Relaxed structures: Fm-3m TiN(100) on Pm-3m TlCl(110)

9 cells of TiN(100) on 4 of TlCl(110), with [01-2] along [1-12]; the film is strained by +3.6% and −2.4% in the plane and −0.1% along its normal. The learned potential PET-MAD placed the film on the substrate, for up to three pairs of terminations. DFT then relaxed up to 6 Å on each side of the interface, with the rest of the substrate held and the rest of the film rigid, and the same atoms of each slab alone.

The interface (28 Cl, 54 N, 54 Ti and 28 Tl atoms), relaxed in r2SCAN+rVV10:
164
Lattice="7.5924 5.3686 0 -7.5924 5.3686 0 0 0 43.2" pbc="T T F"
Tl -3.807 5.366 6.833
Tl -0.011 5.367 6.833
Tl 3.785 5.367 6.833
Tl 7.581 5.367 6.833
Cl -1.908 2.689 6.901
Cl 1.888 2.689 6.901
Cl -1.908 8.058 6.901
Cl 1.888 8.058 6.901
Tl -3.793 2.684 9.516
Tl 0.003 2.684 9.516
Cl -5.697 5.369 9.46
Cl -1.9 5.369 9.46
Cl 1.896 5.369 9.46
Cl 5.692 5.369 9.46
Tl -3.793 8.053 9.516
Tl 0.003 8.053 9.516
Tl 0 0 12.267
Cl -1.898 2.684 12.267
Cl 1.898 2.684 12.267
Tl -3.796 5.369 12.267
Tl 0 5.369 12.267
Tl 3.796 5.369 12.267
Cl -1.898 8.053 12.267
Cl 1.898 8.053 12.267
Tl -3.796 2.684 14.951
Tl 0 2.684 14.951
Tl 3.796 2.684 14.951
Cl -5.694 5.369 14.951
Cl -1.898 5.369 14.951
Cl 1.898 5.369 14.951
Cl 5.694 5.369 14.951
Tl 0 8.053 14.951
Tl 0 0 17.635
Cl -1.898 2.684 17.635
Cl 1.898 2.684 17.635
Tl -3.796 5.369 17.635
Tl 0 5.369 17.635
Tl 3.796 5.369 17.635
Cl -1.898 8.053 17.635
Cl 1.898 8.053 17.635
Tl -0.006 2.68 20.308
Cl 1.9 5.319 20.299
Cl -5.678 5.382 20.339
Cl -1.916 5.353 20.343
Cl 5.691 5.411 20.303
Tl 3.755 8.037 20.326
Tl -3.766 8.062 20.326
Tl -0.005 8.05 20.354
Tl 0.048 0.049 22.897
Tl -0.03 5.303 22.898
Tl 3.799 5.363 22.88
Tl -3.786 5.354 22.972
Cl -2.013 2.565 23.127
Cl 1.998 2.79 23.128
Cl 1.734 7.79 23.051
Cl -1.736 8.325 23.067
N 1.671 5.064 25.734
N 5.883 5.648 25.734
Ti -2.128 2.387 25.803
N -0.019 2.671 25.787
Ti 2.09 2.955 25.802
N 4.19 3.264 25.792
N -2.55 4.471 25.756
N -5.081 6.239 25.756
N -0.862 6.839 25.775
Ti 1.261 7.181 25.84
N 3.364 7.447 25.792
Ti -1.3 8.898 25.834
N 0.823 9.239 25.775
Ti 0.4 0.575 25.913
Ti -4.662 4.15 25.916
Ti -0.44 4.767 25.913
Ti 3.776 5.356 25.917
Ti -2.971 6.558 25.916
N 0.401 0.58 27.878
N -2.126 2.369 27.854
Ti -0.02 2.67 27.901
N 2.087 2.972 27.854
Ti 4.191 3.273 27.907
N -4.66 4.166 27.878
Ti -2.547 4.447 27.907
N -0.44 4.761 27.878
Ti 1.667 5.05 27.892
N 3.777 5.355 27.881
Ti 5.886 5.659 27.891
Ti -5.085 6.264 27.907
N -2.971 6.544 27.878
Ti -0.851 6.852 27.907
N 1.251 7.142 27.859
Ti 3.364 7.437 27.907
N -1.29 8.937 27.858
Ti 0.81 9.228 27.907
Ti 0.4 0.585 29.974
Ti -2.127 2.376 29.973
N -0.019 2.671 30.018
Ti 2.088 2.966 29.973
N 4.198 3.267 30.019
Ti -4.656 4.159 29.973
N -2.547 4.461 30.019
Ti -0.438 4.756 29.974
N 1.668 5.058 30.013
Ti 3.777 5.355 29.973
N 5.886 5.652 30.013
N -5.084 6.249 30.019
Ti -2.975 6.551 29.973
N -0.863 6.847 30.018
Ti 1.245 7.151 29.969
N 3.355 7.444 30.019
Ti -1.285 8.928 29.97
N 0.825 9.232 30.018
N 0.404 0.582 32.088
N -2.127 2.372 32.088
Ti -0.02 2.672 32.115
N 2.091 2.968 32.088
Ti 4.198 3.268 32.115
N -4.658 4.161 32.088
Ti -2.551 4.461 32.115
N -0.44 4.758 32.088
Ti 1.667 5.058 32.115
N 3.778 5.354 32.088
Ti 5.885 5.654 32.115
Ti -5.082 6.251 32.115
N -2.97 6.547 32.088
Ti -0.864 6.847 32.115
N 1.248 7.144 32.088
Ti 3.354 7.444 32.115
N -1.283 8.933 32.088
Ti 0.824 9.233 32.115
Ti 0.402 0.582 34.192
Ti -2.128 2.371 34.192
N -0.018 2.669 34.211
Ti 2.09 2.968 34.192
N 4.2 3.265 34.211
Ti -4.659 4.161 34.192
N -2.549 4.458 34.211
Ti -0.441 4.757 34.192
N 1.669 5.055 34.211
Ti 3.777 5.354 34.192
N 5.888 5.651 34.211
N -5.079 6.248 34.211
Ti -2.972 6.547 34.192
N -0.861 6.844 34.211
Ti 1.246 7.143 34.192
N 3.357 7.441 34.211
Ti -1.285 8.933 34.192
N 0.826 9.23 34.211
Ti -0.018 2.669 36.185
Ti 4.2 3.266 36.185
Ti -2.549 4.459 36.185
Ti 1.669 5.055 36.185
Ti 5.887 5.652 36.185
Ti -5.079 6.248 36.185
Ti -0.861 6.845 36.185
Ti 3.357 7.441 36.185
Ti 0.826 9.231 36.185
N 0.405 0.583 36.358
N -2.126 2.372 36.358
N 2.092 2.969 36.358
N -4.657 4.162 36.358
N -0.439 4.758 36.358
N 3.779 5.355 36.358
N -2.969 6.548 36.358
N 1.249 7.144 36.358
N -1.282 8.934 36.358

The strained slab of Fm-3m TiN(100) alone (54 N and 54 Ti atoms), relaxed in r2SCAN+rVV10:
108
Lattice="7.5924 5.3686 0 -7.5924 5.3686 0 0 0 24" pbc="T T F"
N -0.019 2.672 6.687
N 4.199 3.268 6.687
N -2.55 4.461 6.687
N 1.668 5.058 6.687
N 5.886 5.655 6.687
N -5.08 6.251 6.687
N -0.862 6.848 6.687
N 3.355 7.444 6.687
N 0.825 9.234 6.687
Ti 0.403 0.584 6.855
Ti -2.128 2.374 6.855
Ti 2.09 2.97 6.855
Ti -4.659 4.163 6.855
Ti -0.441 4.76 6.855
Ti 3.777 5.356 6.855
Ti -2.972 6.549 6.855
Ti 1.247 7.146 6.855
Ti -1.285 8.935 6.855
N 0.403 0.584 8.825
N -2.128 2.374 8.826
N 2.09 2.97 8.826
N -4.659 4.163 8.825
N -0.441 4.76 8.825
N 3.777 5.356 8.825
N -2.972 6.549 8.825
N 1.246 7.146 8.825
N -1.284 8.935 8.826
Ti -0.019 2.672 8.868
Ti 4.199 3.269 8.868
Ti -2.55 4.461 8.868
Ti 1.668 5.058 8.868
Ti 5.886 5.654 8.868
Ti -5.081 6.251 8.868
Ti -0.862 6.848 8.868
Ti 3.355 7.444 8.868
Ti 0.825 9.234 8.868
Ti 0.403 0.584 10.921
Ti -2.127 2.373 10.921
Ti 2.091 2.97 10.921
Ti -4.658 4.163 10.921
Ti -0.44 4.76 10.921
Ti 3.778 5.356 10.921
Ti -2.971 6.549 10.921
Ti 1.247 7.145 10.921
Ti -1.284 8.935 10.921
N -0.018 2.672 10.974
N 4.199 3.268 10.973
N -2.549 4.461 10.974
N 1.669 5.058 10.973
N 5.887 5.654 10.974
N -5.08 6.251 10.973
N -0.862 6.847 10.973
N 3.356 7.444 10.973
N 0.825 9.233 10.973
N 0.404 0.583 13.041
N -2.126 2.373 13.041
N 2.092 2.97 13.041
N -4.657 4.162 13.041
N -0.439 4.759 13.041
N 3.779 5.356 13.041
N -2.97 6.549 13.041
N 1.248 7.145 13.041
N -1.283 8.935 13.041
Ti -0.02 2.673 13.068
Ti 4.198 3.269 13.068
Ti -2.55 4.463 13.068
Ti 1.668 5.059 13.068
Ti 5.886 5.656 13.068
Ti -5.081 6.252 13.068
Ti -0.863 6.849 13.068
Ti 3.355 7.445 13.068
Ti 0.824 9.235 13.068
Ti 0.403 0.583 15.145
Ti -2.128 2.373 15.145
Ti 2.09 2.969 15.145
Ti -4.659 4.162 15.145
Ti -0.441 4.759 15.145
Ti 3.777 5.355 15.145
Ti -2.972 6.548 15.145
Ti 1.246 7.145 15.145
Ti -1.284 8.934 15.145
N -0.017 2.67 15.164
N 4.201 3.267 15.164
N -2.548 4.46 15.164
N 1.67 5.056 15.164
N 5.888 5.653 15.164
N -5.079 6.249 15.164
N -0.861 6.846 15.164
N 3.357 7.442 15.164
N 0.826 9.232 15.164
Ti -0.017 2.67 17.139
Ti 4.201 3.267 17.139
Ti -2.548 4.46 17.139
Ti 1.67 5.056 17.139
Ti 5.888 5.653 17.139
Ti -5.079 6.249 17.139
Ti -0.861 6.846 17.139
Ti 3.357 7.443 17.139
Ti 0.826 9.232 17.139
N 0.405 0.584 17.311
N -2.125 2.373 17.311
N 2.093 2.97 17.311
N -4.656 4.163 17.311
N -0.438 4.76 17.311
N 3.78 5.356 17.311
N -2.969 6.549 17.311
N 1.249 7.146 17.311
N -1.282 8.935 17.311
